Relaxed structures from a DFT study of an adlayer of N(CH3)2 on Si-terminated Mo5Si3(110)

They can include metastable forms and reference structures, such as a clean host or a free molecule. Learned potentials proposed many of the starting structures, and made any amorphous part.

A slab (C8H24Mo30N4Si24), relaxed in rev-vdW-DF2 with the first 21 atoms held:
90
Lattice="10.0396 0 0 -0.743 10.012 0 0 0 25" pbc="T T F"
Si 9.141 0.834 6
Si 7.344 2.503 6
Si 5.547 4.172 6
Si 3.75 5.84 6
Si 1.953 7.509 6
Si 0.156 9.178 6
Mo 6.842 0.161 7.01
Mo 1.4 1.508 7.01
Mo 3.248 3.498 7.01
Mo 7.846 4.845 7.01
Mo -0.346 6.835 7.01
Mo 4.251 8.183 7.01
Si 4.121 0.834 7.129
Si 0.527 4.172 7.129
Si 6.973 7.509 7.129
Mo 8.93 2.409 8.058
Mo 5.758 2.597 8.058
Mo 5.335 5.746 8.058
Mo 2.164 5.935 8.058
Mo 1.741 9.083 8.058
Mo 8.61 9.272 8.058
Mo 5.012 0.009 9.432
Si 0.766 0.833 9.428
Si 7.477 0.836 9.428
Mo 3.231 1.659 9.431
Mo 1.418 3.335 9.436
Si 3.893 4.144 9.405
Si 7.203 4.138 9.379
Mo -0.352 5.007 9.361
Mo 7.851 6.674 9.361
Si 0.297 7.543 9.379
Si 3.607 7.537 9.405
Mo 6.081 8.346 9.436
Mo 5.316 5.771 10.727
Mo 2.185 5.91 10.727
Mo 8.932 2.424 10.782
Mo 5.743 2.58 10.832
Mo 1.756 9.102 10.832
Mo 8.608 9.257 10.781
Si 4.122 0.834 11.717
Si 0.427 4.253 11.687
Mo 7.839 4.874 11.675
Mo -0.339 6.811 11.676
Si 7.074 7.43 11.687
Mo 6.836 0.116 11.93
Mo 1.406 1.552 11.927
Mo 3.185 3.473 11.898
Mo 4.316 8.206 11.897
Si 9.141 0.833 12.734
Si 5.573 4.246 12.75
Si 1.928 7.435 12.747
Si 3.75 5.84 12.777
Si 7.401 2.551 12.934
Si 0.101 9.129 12.939
N 2.184 2.709 13.676
N 5.315 8.968 13.677
H 0.748 4.307 13.905
H 6.764 7.38 13.906
H 5.044 0.698 14.287
H 3.191 0.96 14.278
H 8.125 4.876 14.45
C 1.376 3.627 14.499
H -0.496 6.79 14.493
C 6.13 8.054 14.5
C 3.019 1.972 14.643
C 4.47 9.694 14.643
N 7.713 2.814 14.658
N -0.185 8.873 14.668
H 3.986 2.486 14.8
H 3.502 9.178 14.786
H 2.04 4.258 15.121
H 5.47 7.416 15.119
H 7.574 0.805 15.239
H 0.604 0.885 15.216
H 0.703 3.054 15.164
C 7.91 4.136 15.235
H 6.797 8.632 15.167
C -0.36 7.559 15.268
H 2.517 1.897 15.621
H 4.961 9.76 15.628
C 7.565 1.805 15.688
C -0.126 9.906 15.684
H 7.016 4.483 15.794
H 8.763 4.116 15.94
H 0.515 7.269 15.886
H 8.787 7.556 15.924
H 6.623 1.934 16.26
H 0.785 9.814 16.31
H 8.4 1.868 16.41
H 9.041 9.832 16.36

A slab (C8H24Mo30N4Si24), relaxed in rev-vdW-DF2 with the first 21 atoms held:
90
Lattice="10.0396 0 0 -0.743 10.012 0 0 0 25" pbc="T T F"
Si 9.141 0.834 6
Si 7.344 2.503 6
Si 5.547 4.172 6
Si 3.75 5.84 6
Si 1.953 7.509 6
Si 0.156 9.178 6
Mo 6.842 0.161 7.01
Mo 1.4 1.508 7.01
Mo 3.248 3.498 7.01
Mo 7.846 4.845 7.01
Mo -0.346 6.835 7.01
Mo 4.251 8.183 7.01
Si 4.121 0.834 7.129
Si 0.527 4.172 7.129
Si 6.973 7.509 7.129
Mo 8.93 2.409 8.058
Mo 5.758 2.597 8.058
Mo 5.335 5.746 8.058
Mo 2.164 5.935 8.058
Mo 1.741 9.083 8.058
Mo 8.61 9.272 8.058
Mo 4.991 0.005 9.417
Si 0.748 0.83 9.375
Si 7.493 0.851 9.379
Mo 3.253 1.665 9.419
Mo 1.4 3.338 9.389
Si 3.891 4.185 9.383
Si 7.196 4.172 9.409
Mo -0.362 5 9.441
Mo 7.857 6.676 9.435
Si 0.297 7.493 9.416
Si 3.614 7.495 9.387
Mo 6.1 8.346 9.385
Mo 5.764 2.548 10.794
Mo 8.904 2.463 10.798
Mo 5.36 5.762 10.776
Mo 2.144 5.918 10.781
Mo 1.73 9.121 10.757
Mo 8.633 9.222 10.766
Mo 6.829 0.119 11.678
Mo 1.409 1.528 11.682
Mo 3.25 3.489 11.704
Si 0.601 4.109 11.733
Si 6.906 7.578 11.729
Mo 4.25 8.188 11.717
Si 4.114 0.824 11.839
Mo 7.879 4.899 11.878
Mo -0.377 6.829 11.923
Si 9.132 0.805 12.692
Si 5.526 4.173 12.718
Si 1.981 7.536 12.71
Si 7.318 2.498 12.928
Si 3.744 5.842 12.881
Si 0.208 9.217 12.94
N 8.723 5.833 13.671
H 0.186 4.343 14.044
H 7.149 7.259 14.023
H 1.524 1.58 14.438
H 4.975 2.078 14.545
C 9.528 4.999 14.585
N 3.667 5.855 14.641
C 7.787 6.545 14.565
N 7.076 2.291 14.692
N 0.533 9.503 14.654
H 2.909 3.895 14.764
H 4.42 7.814 14.823
H 5.821 0.597 15.081
C 5.818 1.707 15.146
H 7.127 5.811 15.066
C 1.687 0.781 15.18
H 9.131 2.262 15.2
H 8.856 4.374 15.197
H 0.463 7.487 15.219
H 0.088 5.625 15.271
H 8.334 7.111 15.339
H 2.767 0.778 15.434
C 3.281 4.694 15.424
H 8.28 0.732 15.534
C 8.173 1.841 15.533
C 4.188 6.941 15.453
C 0.609 8.473 15.67
H 4.133 4.292 16.007
H 5.112 6.633 15.982
H 1.121 1.03 16.099
H 2.478 4.962 16.139
H 5.638 1.989 16.2
H 3.453 7.249 16.221
H 1.599 8.478 16.166
H -0.157 8.63 16.457
H 7.998 2.164 16.577

A slab (C10H30Mo30N5Si24), relaxed in rev-vdW-DF2 with the first 21 atoms held:
99
Lattice="10.0396 0 0 -0.743 10.012 0 0 0 25" pbc="T T F"
Si 9.141 0.834 6
Si 7.344 2.503 6
Si 5.547 4.172 6
Si 3.75 5.84 6
Si 1.953 7.509 6
Si 0.156 9.178 6
Mo 6.842 0.161 7.01
Mo 1.4 1.508 7.01
Mo 3.248 3.498 7.01
Mo 7.846 4.845 7.01
Mo -0.346 6.835 7.01
Mo 4.251 8.183 7.01
Si 4.121 0.834 7.129
Si 0.527 4.172 7.129
Si 6.973 7.509 7.129
Mo 8.93 2.409 8.058
Mo 5.758 2.597 8.058
Mo 5.335 5.746 8.058
Mo 2.164 5.935 8.058
Mo 1.741 9.083 8.058
Mo 8.61 9.272 8.058
Mo 5.009 0.002 9.42
Si 0.76 0.835 9.425
Si 7.482 0.833 9.425
Mo 3.234 1.667 9.42
Mo 1.415 3.333 9.426
Si 3.906 4.157 9.405
Si 7.196 4.152 9.38
Mo -0.345 5.009 9.364
Mo 7.845 6.671 9.364
Si 0.304 7.529 9.379
Si 3.594 7.524 9.405
Mo 6.085 8.348 9.426
Mo 8.936 2.425 10.787
Mo 5.756 2.571 10.806
Mo 5.302 5.804 10.776
Mo 2.198 5.876 10.775
Mo 1.745 9.109 10.806
Mo 8.604 9.255 10.787
Si 4.122 0.834 11.694
Si 0.439 4.256 11.693
Mo 7.847 4.857 11.674
Mo -0.347 6.821 11.674
Si 7.062 7.424 11.692
Mo 6.805 0.151 11.923
Mo 1.439 1.516 11.925
Mo 3.189 3.493 11.859
Mo 4.311 8.187 11.859
Si 9.142 0.834 12.732
Si 5.572 4.207 12.687
Si 1.928 7.472 12.688
Si 7.399 2.559 12.96
Si 3.75 5.84 13.028
Si 0.101 9.12 12.959
N 2.228 2.659 13.646
N 5.273 9.021 13.645
H 0.375 3.713 13.921
H 7.125 7.966 13.92
H 4.141 1.872 14.1
H 3.365 9.817 14.101
C 1.273 3.413 14.479
H 7.882 4.941 14.508
H -0.432 6.739 14.485
C 6.227 8.264 14.477
C 3.193 2.085 14.598
C 4.312 9.601 14.598
N 7.664 2.846 14.693
N -0.169 8.826 14.691
N 3.751 5.84 14.827
H 1.753 4.321 14.886
H 5.745 7.356 14.88
H 5.447 0.514 15.053
H 2.806 1.16 15.056
H 5.155 4.277 15.09
H 2.349 7.405 15.09
H 0.675 0.825 15.272
H 7.604 0.828 15.259
H 0.93 2.791 15.326
C 7.972 4.147 15.266
C -0.488 7.525 15.255
H 6.568 8.884 15.327
H 3.393 2.802 15.409
H 4.11 8.886 15.41
C 7.659 1.821 15.718
H 9.004 4.169 15.669
C 4.601 5.028 15.675
C 2.904 6.656 15.675
H 8.529 7.519 15.683
C -0.128 9.841 15.724
H 7.291 4.383 16.104
H 0.209 7.263 16.073
H 5.344 5.655 16.211
H 2.163 6.03 16.215
H 8.583 1.868 16.325
H 6.804 1.948 16.414
H 4.006 4.502 16.449
H 3.501 7.183 16.447
H 0.74 9.697 16.401
H 9 9.802 16.35

A slab (C10H30Mo30N5Si24), relaxed in rev-vdW-DF2 with the first 21 atoms held:
99
Lattice="10.0396 0 0 -0.743 10.012 0 0 0 25" pbc="T T F"
Si 9.141 0.834 6
Si 7.344 2.503 6
Si 5.547 4.172 6
Si 3.75 5.84 6
Si 1.953 7.509 6
Si 0.156 9.178 6
Mo 6.842 0.161 7.01
Mo 1.4 1.508 7.01
Mo 3.248 3.498 7.01
Mo 7.846 4.845 7.01
Mo -0.346 6.835 7.01
Mo 4.251 8.183 7.01
Si 4.121 0.834 7.129
Si 0.527 4.172 7.129
Si 6.973 7.509 7.129
Mo 8.93 2.409 8.058
Mo 5.758 2.597 8.058
Mo 5.335 5.746 8.058
Mo 2.164 5.935 8.058
Mo 1.741 9.083 8.058
Mo 8.61 9.272 8.058
Mo 5.009 0.002 9.419
Si 0.76 0.835 9.425
Si 7.482 0.833 9.425
Mo 3.234 1.667 9.419
Mo 1.415 3.333 9.426
Si 3.906 4.157 9.405
Si 7.196 4.152 9.379
Mo -0.345 5.01 9.365
Mo 7.845 6.671 9.364
Si 0.304 7.529 9.38
Si 3.594 7.523 9.404
Mo 6.085 8.348 9.426
Mo 8.936 2.425 10.788
Mo 5.756 2.572 10.806
Mo 5.302 5.805 10.775
Mo 2.198 5.876 10.775
Mo 1.744 9.109 10.806
Mo 8.604 9.256 10.788
Si 4.121 0.834 11.693
Si 0.438 4.256 11.693
Mo 7.846 4.858 11.674
Mo -0.347 6.822 11.674
Si 7.062 7.424 11.693
Mo 6.804 0.152 11.924
Mo 1.438 1.516 11.924
Mo 3.189 3.493 11.859
Mo 4.311 8.186 11.858
Si 9.141 0.834 12.731
Si 5.572 4.208 12.688
Si 1.927 7.472 12.688
Si 7.399 2.559 12.959
Si 3.75 5.84 13.029
Si 0.1 9.12 12.96
N 2.23 2.659 13.645
N 5.269 9.02 13.645
H 0.375 3.709 13.922
H 7.126 7.974 13.922
H 4.141 1.866 14.098
H 3.357 9.812 14.097
C 1.275 3.414 14.478
H 7.928 4.934 14.498
H -0.424 6.744 14.498
C 6.225 8.265 14.477
C 3.195 2.087 14.598
C 4.302 9.59 14.597
N 7.669 2.845 14.692
N -0.171 8.833 14.693
N 3.749 5.839 14.828
H 1.754 4.323 14.88
H 5.747 7.353 14.875
H 5.433 0.498 15.065
H 2.806 1.166 15.062
H 5.165 4.286 15.091
H 2.333 7.391 15.091
H 0.664 0.836 15.262
H 7.573 0.83 15.261
H 0.936 2.793 15.328
C 7.987 4.144 15.264
C -0.487 7.534 15.264
H 6.559 8.883 15.33
H 3.402 2.808 15.402
H 4.095 8.866 15.4
C 7.633 1.823 15.719
H 9.009 4.148 15.691
C 4.606 5.033 15.676
C 2.892 6.645 15.676
H 8.529 7.527 15.688
C -0.138 9.855 15.72
H 7.29 4.399 16.084
H 0.207 7.28 16.086
H 5.344 5.665 16.212
H 2.155 6.012 16.212
H 8.546 1.859 16.343
H 8.987 9.817 16.341
H 6.766 1.962 16.399
H 4.015 4.502 16.45
H 0.727 9.717 16.402
H 3.482 7.176 16.451

A slab (C10H30Mo30N5Si24), relaxed in rev-vdW-DF2 with the first 21 atoms held:
99
Lattice="10.0396 0 0 -0.743 10.012 0 0 0 25" pbc="T T F"
Si 9.141 0.834 6
Si 7.344 2.503 6
Si 5.547 4.172 6
Si 3.75 5.84 6
Si 1.953 7.509 6
Si 0.156 9.178 6
Mo 6.842 0.161 7.01
Mo 1.4 1.508 7.01
Mo 3.248 3.498 7.01
Mo 7.846 4.845 7.01
Mo -0.346 6.835 7.01
Mo 4.251 8.183 7.01
Si 4.121 0.834 7.129
Si 0.527 4.172 7.129
Si 6.973 7.509 7.129
Mo 8.93 2.409 8.058
Mo 5.758 2.597 8.058
Mo 5.335 5.746 8.058
Mo 2.164 5.935 8.058
Mo 1.741 9.083 8.058
Mo 8.61 9.272 8.058
Mo 5.009 0.002 9.419
Si 0.76 0.835 9.425
Si 7.482 0.833 9.425
Mo 3.234 1.667 9.419
Mo 1.415 3.333 9.426
Si 3.906 4.157 9.404
Si 7.196 4.152 9.379
Mo -0.345 5.01 9.365
Mo 7.845 6.671 9.365
Si 0.303 7.529 9.38
Si 3.594 7.524 9.404
Mo 6.085 8.348 9.426
Mo 8.936 2.425 10.788
Mo 5.756 2.572 10.806
Mo 5.301 5.806 10.776
Mo 2.198 5.876 10.776
Mo 1.744 9.109 10.806
Mo 8.603 9.256 10.788
Si 4.121 0.835 11.692
Si 0.438 4.257 11.693
Mo 7.847 4.858 11.675
Mo -0.347 6.823 11.675
Si 7.061 7.424 11.694
Mo 6.803 0.154 11.925
Mo 1.44 1.515 11.925
Mo 3.189 3.494 11.858
Mo 4.311 8.187 11.858
Si 9.141 0.834 12.731
Si 5.572 4.208 12.688
Si 1.928 7.473 12.688
Si 7.398 2.56 12.959
Si 3.75 5.84 13.029
Si 0.101 9.122 12.959
N 2.235 2.659 13.645
N 5.264 9.023 13.645
H 0.372 3.693 13.924
H 7.126 7.988 13.924
H 4.148 1.866 14.094
H 3.352 9.817 14.093
C 1.278 3.412 14.477
H 7.925 4.934 14.502
H -0.426 6.747 14.502
C 6.221 8.271 14.477
C 3.207 2.099 14.598
C 4.293 9.585 14.597
N 7.667 2.845 14.693
N -0.168 8.836 14.692
N 3.751 5.841 14.829
H 1.751 4.328 14.87
H 5.747 7.355 14.871
H 5.424 0.484 15.081
H 2.819 1.188 15.083
H 5.189 4.309 15.09
H 2.313 7.373 15.091
H 0.678 0.84 15.258
H 7.566 0.83 15.259
H 0.95 2.795 15.335
C 7.99 4.142 15.265
C -0.49 7.539 15.265
H 6.549 8.888 15.334
H 3.423 2.835 15.387
H 4.077 8.85 15.388
C 7.63 1.823 15.718
H 9.016 4.147 15.683
C 4.622 5.049 15.676
C 2.88 6.633 15.676
H 8.524 7.535 15.684
C -0.128 9.859 15.718
H 7.301 4.395 16.092
H 0.2 7.286 16.092
H 5.353 5.693 16.208
H 2.149 5.99 16.209
H 8.544 1.855 16.34
H 8.997 9.827 16.341
H 6.765 1.964 16.4
H 0.737 9.718 16.399
H 4.042 4.512 16.453
H 3.461 7.171 16.453

A slab (C12H36Mo30N6Si24), relaxed in rev-vdW-DF2 with the first 21 atoms held:
108
Lattice="10.0396 0 0 -0.743 10.012 0 0 0 25" pbc="T T F"
Si 9.141 0.834 6
Si 7.344 2.503 6
Si 5.547 4.172 6
Si 3.75 5.84 6
Si 1.953 7.509 6
Si 0.156 9.178 6
Mo 6.842 0.161 7.01
Mo 1.4 1.508 7.01
Mo 3.248 3.498 7.01
Mo 7.846 4.845 7.01
Mo -0.346 6.835 7.01
Mo 4.251 8.183 7.01
Si 4.121 0.834 7.129
Si 0.527 4.172 7.129
Si 6.973 7.509 7.129
Mo 8.93 2.409 8.058
Mo 5.758 2.597 8.058
Mo 5.335 5.746 8.058
Mo 2.164 5.935 8.058
Mo 1.741 9.083 8.058
Mo 8.61 9.272 8.058
Si 0.751 0.849 9.42
Si 7.495 0.831 9.408
Mo 3.237 1.675 9.392
Mo 1.419 3.336 9.403
Si 3.909 4.168 9.395
Si 7.183 4.176 9.395
Mo -0.367 5.008 9.403
Mo 7.855 6.669 9.392
Si 0.302 7.495 9.42
Si 3.597 7.513 9.408
Mo 6.08 8.348 9.392
Mo 4.269 10.009 9.393
Mo 8.916 2.449 10.796
Mo 5.777 2.575 10.797
Mo 5.314 5.77 10.795
Mo 2.175 5.895 10.798
Mo 1.733 9.108 10.792
Mo 8.615 9.249 10.794
Si 4.134 0.833 11.637
Si 6.955 7.513 11.637
Si 0.525 4.173 11.66
Mo 3.201 3.519 11.818
Mo 7.887 4.826 11.817
Mo 6.782 0.172 11.865
Mo 1.511 1.502 11.888
Mo -0.461 6.842 11.888
Mo 4.308 8.173 11.866
Si 9.177 0.844 12.664
Si 5.543 4.174 12.719
Si 1.912 7.503 12.662
Si 0.154 9.179 12.991
Si 7.362 2.466 13.071
Si 3.725 5.879 13.074
N 2.515 2.546 13.646
N 8.568 5.801 13.643
N 5.17 9.181 13.62
H 4.549 1.992 13.996
H 0.547 3.141 14.039
H 0.49 5.197 14.047
H 6.536 6.37 13.982
H 7.109 8.394 13.996
H 3.231 9.975 13.988
C 3.685 2.4 14.522
C 1.515 3.121 14.536
C 9.559 5.218 14.539
C 7.396 5.958 14.513
C 6.227 8.749 14.536
C 4.109 9.616 14.531
H 1.823 4.131 14.85
H 9.245 4.207 14.844
N 0.151 9.18 14.77
H 2.225 0.721 14.931
H 9.312 1.193 14.946
N 7.535 2.361 14.874
H 3.928 3.408 14.881
H 7.145 4.952 14.872
N 3.535 5.981 14.876
H 1.725 7.101 14.927
H 8.866 7.622 14.927
H 3.798 8.753 15.144
H 5.221 0.388 15.215
H 5.859 7.962 15.217
H 6.531 9.612 15.151
H 5.737 3.322 15.335
H 3.486 1.794 15.424
H 5.36 5.082 15.36
H 7.593 6.564 15.414
H 1.412 2.514 15.45
H -0.383 5.819 15.457
C 1.703 0.03 15.584
C 8.617 1.736 15.607
C 2.437 6.592 15.598
C 9.382 8.316 15.581
C 6.571 2.839 15.838
C 4.505 5.539 15.851
H 9.208 2.488 16.172
H 1.87 5.837 16.181
H 8.634 8.893 16.164
H 1.703 9.462 16.169
H 1.091 0.595 16.316
H 2.811 7.341 16.325
H -0.046 7.753 16.316
H 8.224 1.015 16.352
H 6.164 2.001 16.444
H 4.877 6.393 16.457
H 7.02 3.56 16.554
H 4.072 4.807 16.566

A slab (C12H36Mo30N6Si24), relaxed in rev-vdW-DF2 with the first 21 atoms held:
108
Lattice="10.0396 0 0 -0.743 10.012 0 0 0 25" pbc="T T F"
Si 9.141 0.834 6
Si 7.344 2.503 6
Si 5.547 4.172 6
Si 3.75 5.84 6
Si 1.953 7.509 6
Si 0.156 9.178 6
Mo 6.842 0.161 7.01
Mo 1.4 1.508 7.01
Mo 3.248 3.498 7.01
Mo 7.846 4.845 7.01
Mo -0.346 6.835 7.01
Mo 4.251 8.183 7.01
Si 4.121 0.834 7.129
Si 0.527 4.172 7.129
Si 6.973 7.509 7.129
Mo 8.93 2.409 8.058
Mo 5.758 2.597 8.058
Mo 5.335 5.746 8.058
Mo 2.164 5.935 8.058
Mo 1.741 9.083 8.058
Mo 8.61 9.272 8.058
Mo 5.023 0.007 9.393
Si 0.782 0.798 9.395
Si 7.462 0.862 9.408
Mo 3.218 1.653 9.392
Mo 1.427 3.342 9.403
Si 7.236 4.149 9.42
Si 3.858 4.194 9.42
Mo 9.667 5 9.403
Mo 7.876 6.69 9.392
Si 0.272 7.545 9.394
Si 3.632 7.481 9.408
Mo 6.071 8.336 9.393
Mo 8.971 2.399 10.797
Mo 5.734 2.602 10.793
Mo 5.36 5.74 10.793
Mo 2.123 5.943 10.797
Mo 1.766 9.065 10.795
Mo 8.585 9.29 10.796
Si 4.125 0.819 11.637
Si 6.969 7.523 11.637
Si 0.527 4.171 11.661
Mo 1.377 1.55 11.818
Mo -0.322 6.792 11.817
Mo 6.857 0.102 11.865
Mo 3.263 3.385 11.888
Mo 7.831 4.957 11.888
Mo 4.237 8.24 11.866
Si 7.349 2.542 12.663
Si 3.745 5.801 12.663
Si 0.156 9.177 12.719
Si 5.547 4.171 12.992
Si 9.102 0.852 13.072
Si 1.992 7.49 13.072
N 2.298 2.301 13.645
N 8.797 6.04 13.645
N 5.176 9.176 13.62
H 3.012 0.316 13.988
H 4.99 1.041 13.993
H 9.541 4.125 14.044
H 1.554 4.215 14.046
H 6.106 7.3 13.992
H 8.085 8.025 13.989
C 5.411 0.189 14.534
C 2.538 1.144 14.516
C 1.645 3.249 14.538
C 9.45 5.091 14.537
C 8.558 7.196 14.517
C 5.685 8.151 14.534
H 0.66 2.863 14.844
N 5.547 4.171 14.77
H 0.396 5.476 14.844
H 1.552 0.822 14.875
N 8.985 1.025 14.875
H 4.092 2.733 14.93
H 7.712 2.729 14.937
H 3.378 5.607 14.933
H 7.003 5.606 14.928
N 2.108 7.314 14.875
H -0.496 7.517 14.876
H 6.25 0.559 15.146
H 4.846 7.78 15.146
H 6.44 8.575 15.218
H 3.913 9.777 15.219
H 9.306 9.3 15.347
H 3.127 1.387 15.418
H 7.969 6.953 15.419
H 1.05 9.054 15.35
H 2.238 3.392 15.457
H 8.857 4.947 15.455
C 8.289 2.067 15.602
C 4.745 3.302 15.583
C 6.351 5.038 15.582
C 2.804 6.271 15.6
C 9.517 0.095 15.845
C 1.58 8.245 15.846
H 5.377 2.6 16.166
H 8.998 2.701 16.175
H 2.095 5.639 16.176
H 5.721 5.741 16.167
H 7.585 1.63 16.34
H 4.138 3.87 16.317
H 6.958 4.468 16.314
H 3.511 6.706 16.336
H 2.397 8.694 16.452
H 7.958 9.655 16.45
H 0.169 0.589 16.56
H 0.888 7.752 16.561

A slab (C12H36Mo30N6Si24), relaxed in rev-vdW-DF2 with the first 21 atoms held:
108
Lattice="10.0396 0 0 -0.743 10.012 0 0 0 25" pbc="T T F"
Si 9.141 0.834 6
Si 7.344 2.503 6
Si 5.547 4.172 6
Si 3.75 5.84 6
Si 1.953 7.509 6
Si 0.156 9.178 6
Mo 6.842 0.161 7.01
Mo 1.4 1.508 7.01
Mo 3.248 3.498 7.01
Mo 7.846 4.845 7.01
Mo -0.346 6.835 7.01
Mo 4.251 8.183 7.01
Si 4.121 0.834 7.129
Si 0.527 4.172 7.129
Si 6.973 7.509 7.129
Mo 8.93 2.409 8.058
Mo 5.758 2.597 8.058
Mo 5.335 5.746 8.058
Mo 2.164 5.935 8.058
Mo 1.741 9.083 8.058
Mo 8.61 9.272 8.058
Si 0.751 0.849 9.42
Si 7.496 0.831 9.408
Mo 3.237 1.675 9.392
Mo 1.42 3.336 9.403
Si 3.91 4.168 9.395
Si 7.184 4.176 9.394
Mo -0.366 5.008 9.403
Mo 7.856 6.668 9.392
Si 0.303 7.495 9.42
Si 3.598 7.512 9.408
Mo 6.081 8.347 9.393
Mo 4.27 10.008 9.393
Mo 8.917 2.449 10.797
Mo 5.778 2.575 10.794
Mo 5.315 5.769 10.796
Mo 2.176 5.894 10.797
Mo 1.734 9.108 10.794
Mo 8.616 9.248 10.793
Si 4.136 0.832 11.637
Si 6.957 7.512 11.637
Si 0.527 4.171 11.661
Mo 3.204 3.518 11.817
Mo 7.889 4.825 11.817
Mo 6.784 0.171 11.866
Mo 1.513 1.501 11.889
Mo -0.46 6.841 11.888
Mo 4.31 8.172 11.866
Si 9.179 0.842 12.663
Si 5.547 4.171 12.719
Si 1.913 7.501 12.663
Si 0.154 9.177 12.991
Si 7.363 2.464 13.072
Si 3.728 5.878 13.072
N 2.523 2.544 13.645
N 8.57 5.798 13.644
N 5.176 9.177 13.621
H 4.556 1.979 13.989
H 0.559 3.144 14.045
H 0.494 5.197 14.046
H 6.538 6.364 13.986
H 7.118 8.391 13.993
H 3.235 9.963 13.995
C 3.694 2.389 14.517
C 1.53 3.127 14.537
C 9.563 5.213 14.537
C 7.399 5.953 14.516
C 6.237 8.747 14.534
C 4.116 9.608 14.536
H 1.841 4.139 14.84
H 9.25 4.201 14.838
N 0.152 9.178 14.769
H 2.211 0.73 14.927
H 9.339 1.214 14.934
N 7.547 2.359 14.875
H 3.942 3.395 14.878
H 7.15 4.947 14.875
N 3.545 5.981 14.875
H 1.748 7.121 14.934
H 8.879 7.61 14.928
H 3.811 8.743 15.149
H 6.543 9.612 15.146
H 5.227 0.382 15.218
H 5.87 7.962 15.219
H 5.738 3.295 15.348
H 3.495 1.781 15.418
H 5.357 5.053 15.351
H 7.598 6.559 15.417
H 1.432 2.529 15.457
H -0.38 5.811 15.458
C 1.698 0.033 15.581
C 8.638 1.741 15.6
C 2.453 6.598 15.6
C 9.392 8.307 15.582
C 6.582 2.823 15.845
C 4.511 5.522 15.846
H 9.219 2.496 16.173
H 1.875 5.843 16.176
H 8.641 8.878 16.166
H 1.707 9.472 16.163
H 1.084 0.592 16.317
H 8.256 1.008 16.339
H 2.835 7.335 16.336
H -0.031 7.748 16.314
H 6.192 1.979 16.453
H 4.898 6.37 16.452
H 7.026 3.55 16.558
H 4.07 4.795 16.561

A slab (C14H42Mo30N7Si24), relaxed in rev-vdW-DF2 with the first 21 atoms held:
117
Lattice="10.0396 0 0 -0.743 10.012 0 0 0 25" pbc="T T F"
Si 9.141 0.834 6
Si 7.344 2.503 6
Si 5.547 4.172 6
Si 3.75 5.84 6
Si 1.953 7.509 6
Si 0.156 9.178 6
Mo 6.842 0.161 7.01
Mo 1.4 1.508 7.01
Mo 3.248 3.498 7.01
Mo 7.846 4.845 7.01
Mo -0.346 6.835 7.01
Mo 4.251 8.183 7.01
Si 4.121 0.834 7.129
Si 0.527 4.172 7.129
Si 6.973 7.509 7.129
Mo 8.93 2.409 8.058
Mo 5.758 2.597 8.058
Mo 5.335 5.746 8.058
Mo 2.164 5.935 8.058
Mo 1.741 9.083 8.058
Mo 8.61 9.272 8.058
Si 0.799 0.808 9.364
Si 7.443 0.862 9.364
Mo 3.232 1.681 9.376
Mo 1.451 3.365 9.383
Si 7.186 4.187 9.396
Mo -0.365 5 9.403
Mo 7.864 6.682 9.403
Si 0.313 7.496 9.395
Mo 6.048 8.318 9.381
Mo 4.267 10.001 9.376
Si 3.884 4.246 9.481
Si 3.615 7.437 9.482
Mo 8.989 2.386 10.725
Mo 8.549 9.298 10.726
Mo 5.747 2.63 10.793
Mo 1.752 9.055 10.793
Mo 5.312 5.769 11.016
Mo 2.186 5.915 11.016
Si 4.121 0.836 11.581
Si 0.572 4.121 11.637
Si 6.924 7.566 11.635
Mo 6.835 0.154 11.773
Mo 1.407 1.52 11.772
Mo 7.869 4.87 11.807
Mo -0.367 6.817 11.806
Mo 3.297 3.394 11.949
Mo 4.203 8.291 11.951
Si 7.424 2.532 12.63
Si 0.075 9.156 12.631
Si 9.142 0.839 12.932
Si 5.583 4.063 13.088
Si 1.916 7.627 13.09
Si 3.747 5.841 13.198
N 8.77 5.85 13.505
N 2.338 2.154 13.592
N 5.16 9.542 13.595
H 3.284 0.245 13.814
H 4.948 1.437 13.805
H 9.553 3.987 14.068
H 0.655 5.354 14.087
H 6.847 6.366 14.061
H 7.997 7.723 14.054
H 1.539 3.948 14.205
H 5.962 7.756 14.227
C -0.368 5.044 14.314
C 7.869 6.667 14.301
C 5.521 0.701 14.372
C 2.715 0.986 14.377
C 1.567 2.928 14.55
C 5.934 8.779 14.56
H 1.799 0.5 14.714
N 9.143 0.843 14.732
H 6.435 1.193 14.707
H 0.56 2.507 14.658
H 6.941 9.201 14.663
H 7.817 2.396 14.936
N 5.85 3.794 14.861
N 1.651 7.901 14.863
H -0.314 9.304 14.944
N 3.746 5.842 15.024
H 3.92 3.059 15.106
H 7.864 4.28 15.139
H 3.583 8.633 15.093
H -0.365 7.422 15.162
H 4.972 0.403 15.275
H 3.265 1.288 15.277
H 9.511 5.168 15.396
H 1.737 5.306 15.408
H 5.759 6.373 15.378
H 8.014 6.544 15.386
H 2.037 2.902 15.547
C 8.443 1.762 15.565
H 5.466 8.814 15.558
C 9.097 9.938 15.569
C 4.832 3.187 15.687
C 6.955 4.178 15.717
C 0.55 7.525 15.729
C 2.676 8.508 15.68
C 2.685 5.413 15.914
C 4.817 6.279 15.898
H 5.175 2.214 16.08
H 9.141 2.413 16.138
H 8.398 9.288 16.141
H 2.336 9.483 16.073
H 0.44 0.447 16.315
H 7.801 1.244 16.31
H 6.787 5.111 16.27
H 0.721 6.595 16.287
H 2.91 4.464 16.423
H 4.602 7.235 16.398
H 7.109 3.409 16.49
H 0.406 8.299 16.5
H 4.616 3.792 16.578
H 2.897 7.906 16.572
H 4.951 5.554 16.716
H 2.557 6.147 16.724
